Relaxed structures: F-43m InAs(111)A on P-3c1 Mg4Ta2O9(0001)

4 cells of InAs(111)A on 3 of Mg4Ta2O9(0001), with [01-1] along [1-100]; the film is strained by +3.3% and +3.3% in the plane and −2.0% along its normal. The learned potential PET-MAD placed the film on the substrate, for up to three pairs of terminations. DFT then relaxed up to 6 Å on each side of the interface, with the rest of the substrate held and the rest of the film rigid, and the same atoms of each slab alone.

The interface (28 As, 28 In, 36 Mg, 81 O and 18 Ta atoms), relaxed in r2SCAN+rVV10:
191
Lattice="0 8.8946 0 -7.7029 -4.4473 0 0 0 60.48" pbc="T T F"
Mg -5.136 2.961 7.729
Mg 0 2.961 7.729
Mg -2.568 7.409 7.729
O -5.867 -1.52 8.117
O -3.458 0.121 8.117
O -6.083 1.387 8.114
O -0.947 1.387 8.114
O -3.299 2.927 8.117
O -6.026 4.568 8.117
O -0.89 4.568 8.117
O -3.515 5.834 8.114
O -0.732 7.375 8.117
Ta -5.136 -0.004 8.947
Ta -2.568 4.443 8.947
Ta -0.001 8.89 8.947
Mg -2.568 1.479 9.479
Mg -5.136 5.926 9.479
Mg -0.001 5.926 9.479
O -6.956 -3.149 10.433
O -4.386 -1.299 10.435
O -6.635 -0.003 10.433
O -1.5 -0.003 10.433
O -4.389 1.298 10.433
O -6.954 3.148 10.435
O -1.819 3.148 10.435
O -4.067 4.444 10.433
O -1.821 5.745 10.433
Mg -2.569 -1.483 11.302
Mg -5.136 2.964 11.302
Mg -0.001 2.964 11.302
Ta -5.135 0 11.927
Ta 0 0 11.927
Ta -2.567 4.447 11.927
O -6.103 -1.423 12.747
O -3.419 -0.127 12.747
O -5.883 1.55 12.747
O -0.748 1.55 12.747
O -3.536 3.025 12.747
O -5.987 4.32 12.747
O -0.851 4.32 12.747
O -3.316 5.997 12.747
O -0.968 7.472 12.747
Mg -5.135 -2.965 13.7
Mg -2.568 1.482 13.7
Mg 0 5.93 13.7
Mg -2.568 -1.482 14.151
Mg -5.135 2.965 14.151
Mg 0 2.965 14.151
O -6.735 -3.025 15.105
O -4.387 -1.55 15.105
O -6.852 0.127 15.105
O -1.716 0.127 15.105
O -4.167 1.423 15.105
O -6.955 2.897 15.105
O -1.819 2.897 15.105
O -4.284 4.574 15.105
O -1.6 5.87 15.105
Ta -5.135 0 15.914
Ta 0 0 15.914
Ta -2.568 4.447 15.914
Mg -5.135 -2.965 16.583
Mg -2.568 1.482 16.583
Mg 0 5.93 16.583
O -5.878 -1.287 17.416
O -3.65 0 17.416
O -5.878 1.287 17.416
O -0.743 1.287 17.416
O -3.31 3.161 17.416
O -6.217 4.447 17.416
O -1.082 4.447 17.416
O -3.31 5.734 17.416
O -0.743 7.608 17.416
Mg -2.568 -1.482 18.249
Mg -5.135 2.965 18.249
Mg 0 2.965 18.249
Ta -5.135 0 18.917
Ta 0 0 18.917
Ta -2.568 4.447 18.917
O -6.955 -2.897 19.727
O -4.167 -1.423 19.727
O -6.852 -0.127 19.727
O -1.716 -0.127 19.727
O -4.387 1.55 19.727
O -6.735 3.025 19.727
O -1.6 3.025 19.727
O -4.284 4.32 19.727
O -1.819 5.997 19.727
Mg -5.135 -2.965 20.68
Mg -2.568 1.482 20.68
Mg 0 5.93 20.68
Mg -2.568 -1.482 21.131
Mg -5.135 2.965 21.131
Mg 0 2.965 21.131
O -5.883 -1.55 22.084
O -3.419 0.127 22.084
O -6.103 1.423 22.084
O -0.968 1.423 22.084
O -3.316 2.898 22.084
O -5.987 4.574 22.084
O -0.851 4.574 22.084
O -3.536 5.87 22.084
O -0.748 7.345 22.084
Ta -5.155 0.018 22.91
Ta -2.542 4.456 22.91
Ta -0.005 8.868 22.91
Mg -5.135 -2.964 23.397
Mg -2.568 1.484 23.546
Mg 0.001 5.931 23.591
O -6.614 -0.012 24.386
O -1.476 0.003 24.358
O -4.397 1.281 24.356
O -6.952 3.176 24.386
O -1.83 3.17 24.359
O -1.841 5.737 24.385
O -6.835 -3.124 24.51
O -4.425 -1.409 24.507
O -4.145 4.54 24.508
Mg -7.69 -1.455 25.39
Mg -5.162 2.967 25.388
Mg -2.553 7.392 25.386
Ta -0.099 0.037 25.915
Ta -5.057 0.072 25.913
Ta -2.547 4.35 25.915
Mg -5.136 -2.961 26.099
O -3.363 -0.006 26.623
O -0.877 1.541 26.628
O -3.462 2.924 26.628
O -5.883 1.551 26.671
O -0.853 4.326 26.671
O -0.966 7.476 26.671
O -6.025 -1.343 26.792
O -6.09 4.353 26.793
O -3.29 5.899 26.79
Mg -7.702 1.486 27.225
Mg -2.569 1.486 27.731
In -6.361 -0.981 29.173
In -6.216 3.887 29.166
In -2.811 6.035 29.167
As -3.794 -0.472 29.644
As -0.217 1.408 29.647
As -3.664 3.567 29.646
As -7.701 1.497 29.743
In -7.685 -2.975 32.276
In -3.865 -0.712 32.274
In -3.828 3.741 32.276
In -7.698 1.497 32.435
As -5.124 -2.945 33.118
As -1.299 -0.721 33.128
As -5.113 1.519 33.127
As -1.27 3.694 33.126
In -5.136 -2.964 35.768
In -1.285 -0.74 35.768
In -5.136 1.483 35.768
In -1.285 3.707 35.768
As -6.42 -0.74 36.574
As -2.569 1.483 36.574
As -6.42 3.707 36.574
As -2.569 5.931 36.574
In -6.42 -0.74 39.213
In -2.569 1.483 39.213
In -6.42 3.707 39.213
In -2.569 5.931 39.213
As -3.853 -0.74 40.019
As -0.001 1.483 40.019
As -3.853 3.707 40.019
As -0.001 5.93 40.019
In -3.853 -0.74 42.658
In -0.001 1.483 42.658
In -3.853 3.707 42.658
In -0.001 5.931 42.658
As -5.136 -2.964 43.464
As -1.285 -0.74 43.464
As -5.136 1.483 43.464
As -1.285 3.707 43.464
In -5.136 -2.964 46.103
In -1.285 -0.74 46.103
In -5.136 1.483 46.103
In -1.285 3.707 46.103
As -6.425 -0.742 46.869
As -2.565 1.489 46.873
As -6.419 3.706 46.904
As -2.566 5.924 46.873
In -6.515 -0.75 49.522
In -2.514 1.563 49.529
In -2.516 5.835 49.527
In -6.417 3.696 49.571
As -3.848 -0.749 50.085
As -7.692 -2.981 50.41
As -7.694 1.48 50.407
As -3.86 3.699 50.411
In -3.891 -0.788 52.785

The strained slab of F-43m InAs(111)A alone (28 As and 28 In atoms), relaxed in r2SCAN+rVV10:
56
Lattice="0 8.8946 0 -7.7029 -4.4473 0 0 0 38.4" pbc="T T F"
In -6.3 -0.885 7.588
As -3.699 -0.473 7.627
As -0.238 1.503 7.631
As -3.719 3.514 7.63
In -6.308 3.904 7.59
In -2.756 5.964 7.588
As -7.692 1.506 7.67
In -7.7 -2.937 10.305
In -3.828 -0.699 10.301
In -3.83 3.724 10.304
In -7.687 1.511 10.361
As -5.118 -2.934 11.151
As -1.268 -0.71 11.158
As -5.116 1.512 11.158
As -1.27 3.731 11.157
In -5.117 -2.936 13.796
In -1.266 -0.713 13.796
In -5.117 1.511 13.796
In -1.266 3.735 13.796
As -6.401 -0.713 14.602
As -2.549 1.511 14.602
As -6.401 3.735 14.602
As -2.549 5.958 14.602
In -6.401 -0.713 17.241
In -2.55 1.511 17.241
In -6.401 3.734 17.241
In -2.55 5.958 17.241
As -7.685 -2.937 18.047
As -3.833 -0.713 18.047
As -7.685 1.511 18.047
As -3.833 3.734 18.047
In -7.685 -2.936 20.687
In -3.834 -0.713 20.687
In -7.685 1.511 20.687
In -3.834 3.734 20.687
As -5.117 -2.937 21.493
As -1.266 -0.713 21.493
As -5.117 1.511 21.493
As -1.266 3.734 21.493
In -5.117 -2.936 24.132
In -1.266 -0.713 24.132
In -5.117 1.511 24.132
In -1.266 3.735 24.132
As -6.406 -0.714 24.898
As -2.545 1.516 24.902
As -6.4 3.734 24.933
As -2.547 5.952 24.901
In -6.495 -0.723 27.55
In -2.494 1.59 27.557
In -6.398 3.723 27.599
In -2.497 5.862 27.555
As -3.829 -0.721 28.114
As -7.673 -2.953 28.438
As -7.675 1.507 28.436
As -3.84 3.726 28.44
In -3.872 -0.76 30.813

The interface (28 As, 28 In, 36 Mg, 81 O and 18 Ta atoms), relaxed in r2SCAN+rVV10:
191
Lattice="0 8.8946 0 -7.7029 -4.4473 0 0 0 60.48" pbc="T T F"
Mg -5.136 2.961 7.777
Mg 0 2.961 7.777
Mg -2.568 7.409 7.777
O -5.867 -1.52 8.165
O -3.458 0.121 8.165
O -6.083 1.387 8.162
O -0.947 1.387 8.162
O -3.299 2.927 8.165
O -6.026 4.568 8.165
O -0.89 4.568 8.165
O -3.515 5.834 8.162
O -0.732 7.375 8.165
Ta -5.136 -0.004 8.995
Ta -2.568 4.443 8.995
Ta -0.001 8.89 8.995
Mg -2.568 1.479 9.527
Mg -5.136 5.926 9.527
Mg -0.001 5.926 9.527
O -6.956 -3.149 10.481
O -4.386 -1.299 10.483
O -6.635 -0.003 10.481
O -1.5 -0.003 10.481
O -4.389 1.298 10.481
O -6.954 3.148 10.483
O -1.819 3.148 10.483
O -4.067 4.444 10.481
O -1.821 5.745 10.481
Mg -2.569 -1.483 11.349
Mg -5.136 2.964 11.349
Mg -0.001 2.964 11.349
Ta -5.135 0 11.975
Ta 0 0 11.975
Ta -2.567 4.447 11.975
O -6.103 -1.423 12.795
O -3.419 -0.127 12.795
O -5.883 1.55 12.795
O -0.748 1.55 12.795
O -3.536 3.025 12.795
O -5.987 4.32 12.795
O -0.851 4.32 12.795
O -3.316 5.997 12.795
O -0.968 7.472 12.795
Mg -5.135 -2.965 13.748
Mg -2.568 1.482 13.748
Mg 0 5.93 13.748
Mg -2.568 -1.482 14.199
Mg -5.135 2.965 14.199
Mg 0 2.965 14.199
O -6.735 -3.025 15.152
O -4.387 -1.55 15.152
O -6.852 0.127 15.152
O -1.716 0.127 15.152
O -4.167 1.423 15.152
O -6.955 2.897 15.152
O -1.819 2.897 15.152
O -4.284 4.574 15.152
O -1.6 5.87 15.152
Ta -5.135 0 15.962
Ta 0 0 15.962
Ta -2.568 4.447 15.962
Mg -5.135 -2.965 16.631
Mg -2.568 1.482 16.631
Mg 0 5.93 16.631
O -5.878 -1.287 17.464
O -3.65 0 17.464
O -5.878 1.287 17.464
O -0.743 1.287 17.464
O -3.31 3.161 17.464
O -6.217 4.447 17.464
O -1.082 4.447 17.464
O -3.31 5.734 17.464
O -0.743 7.608 17.464
Mg -2.568 -1.482 18.296
Mg -5.135 2.965 18.296
Mg 0 2.965 18.296
Ta -5.135 0 18.965
Ta 0 0 18.965
Ta -2.568 4.447 18.965
O -6.955 -2.897 19.775
O -4.167 -1.423 19.775
O -6.852 -0.127 19.775
O -1.716 -0.127 19.775
O -4.387 1.55 19.775
O -6.735 3.025 19.775
O -1.6 3.025 19.775
O -4.284 4.32 19.775
O -1.819 5.997 19.775
Mg -5.135 -2.965 20.728
Mg -2.568 1.482 20.728
Mg 0 5.93 20.728
Mg -2.568 -1.482 21.179
Mg -5.135 2.965 21.179
Mg 0 2.965 21.179
O -5.883 -1.55 22.132
O -3.419 0.127 22.132
O -6.103 1.423 22.132
O -0.968 1.423 22.132
O -3.316 2.898 22.132
O -5.987 4.574 22.132
O -0.851 4.574 22.132
O -3.536 5.87 22.132
O -0.748 7.345 22.132
Ta -5.142 -0.014 22.966
Ta -7.684 4.45 22.962
Ta -2.575 4.46 22.966
Mg -2.569 1.486 23.433
Mg -5.133 -2.956 23.606
Mg -0.002 5.935 23.591
O -6.953 -3.147 24.442
O -4.394 -1.285 24.445
O -6.612 0.019 24.435
O -6.973 3.174 24.44
O -4.067 4.459 24.442
O -1.829 5.735 24.429
O -1.557 0.083 24.514
O -4.292 1.325 24.506
O -1.861 3.063 24.504
Mg -7.694 -1.467 25.438
Mg -2.578 -1.478 25.447
Mg -5.141 2.987 25.435
Ta -7.695 -4.436 25.967
Ta -5.161 0.013 25.974
Ta -2.582 4.489 25.969
Mg -2.575 1.505 26.127
O -3.468 -0.091 26.736
O -5.907 1.547 26.736
O -0.747 1.516 26.742
O -3.506 3.073 26.744
O -0.872 4.366 26.698
O -0.92 7.494 26.75
O -6.091 -1.378 26.799
O -5.997 4.367 26.796
O -3.299 5.999 26.796
Mg -5.109 -2.897 27.318
Mg -0.008 5.933 27.327
As -5.809 4.498 29.338
In -0.273 5.207 30.092
In -0.233 0.722 30.843
In -4.168 2.991 30.841
In -3.981 -1.221 31.382
As -1.52 3.039 31.378
As -5.539 0.835 31.572
As -1.425 7.36 31.584
As -5.276 5.414 31.774
In -1.592 2.954 34.09
In -5.425 0.747 34.222
In -1.588 7.428 34.227
In -5.448 5.175 34.392
As -6.723 -1.482 35.039
As -2.871 0.741 35.039
As -6.723 2.965 35.039
As -2.871 5.189 35.039
In -6.723 -1.482 37.679
In -2.871 0.741 37.679
In -6.723 2.965 37.679
In -2.871 5.189 37.679
As -4.155 -1.482 38.485
As -0.303 0.741 38.485
As -4.155 2.965 38.485
As -0.303 5.189 38.485
In -4.155 -1.482 41.124
In -0.304 0.741 41.124
In -4.155 2.965 41.124
In -0.304 5.189 41.124
As -5.439 0.741 41.93
As -1.587 2.965 41.93
As -5.439 5.189 41.93
As -1.587 7.412 41.93
In -5.439 0.741 44.569
In -1.587 2.965 44.569
In -5.439 5.189 44.569
In -1.587 7.412 44.569
As -6.723 -1.482 45.375
As -2.871 0.741 45.375
As -6.723 2.965 45.375
As -2.871 5.189 45.375
In -6.723 -1.497 47.997
In -2.881 0.744 48.017
In -6.704 2.951 48.017
In -2.883 5.159 48.017
As -4.129 -1.495 48.829
As -0.317 0.704 48.827
As -4.155 2.951 48.792
As -0.316 5.196 48.827
In -4.686 -1.501 51.406
In -0.028 1.204 51.4
In -4.161 2.952 51.427
In -0.03 4.699 51.402
As -5.409 0.766 52.515
As -1.643 2.948 52.518
As -5.416 5.132 52.524

The strained slab of F-43m InAs(111)A alone (28 As and 28 In atoms), relaxed in r2SCAN+rVV10:
56
Lattice="0 8.8946 0 -7.7029 -4.4473 0 0 0 38.4" pbc="T T F"
As -6.662 -1.312 7.342
In -4.385 -1.327 8.955
In -0.093 1.17 8.95
In -0.111 5.101 8.955
As -1.528 7.58 9.502
In -4.111 3.104 9.975
As -5.39 0.89 10.104
As -1.551 3.125 10.082
As -5.374 5.332 10.082
In -1.532 7.567 12.349
In -5.377 0.907 12.725
In -1.542 3.121 12.71
In -5.378 5.335 12.71
As -6.667 -1.328 13.439
As -2.816 0.896 13.439
As -6.667 3.119 13.439
As -2.816 5.343 13.439
In -6.667 -1.328 16.078
In -2.816 0.896 16.078
In -6.667 3.12 16.078
In -2.816 5.343 16.078
As -4.099 -1.328 16.884
As -0.248 0.896 16.884
As -4.099 3.119 16.884
As -0.248 5.343 16.884
In -4.1 -1.328 19.523
In -0.248 0.896 19.523
In -4.1 3.119 19.523
In -0.248 5.343 19.523
As -5.383 0.896 20.329
As -1.532 3.119 20.329
As -5.383 5.343 20.329
As -1.532 7.567 20.329
In -5.383 0.896 22.969
In -1.532 3.119 22.969
In -5.383 5.343 22.969
In -1.532 7.567 22.969
As -6.667 -1.328 23.775
As -2.816 0.896 23.775
As -6.667 3.119 23.775
As -2.816 5.343 23.775
In -6.668 -1.342 26.397
In -2.826 0.899 26.416
In -6.648 3.106 26.416
In -2.827 5.313 26.417
As -4.074 -1.341 27.228
As -0.261 0.859 27.226
As -4.1 3.105 27.191
As -0.261 5.351 27.226
In -7.676 -3.089 29.799
In -4.63 -1.346 29.806
In -7.678 0.406 29.801
In -4.106 3.106 29.826
As -5.353 0.921 30.914
As -1.587 3.103 30.917
As -5.36 5.287 30.924
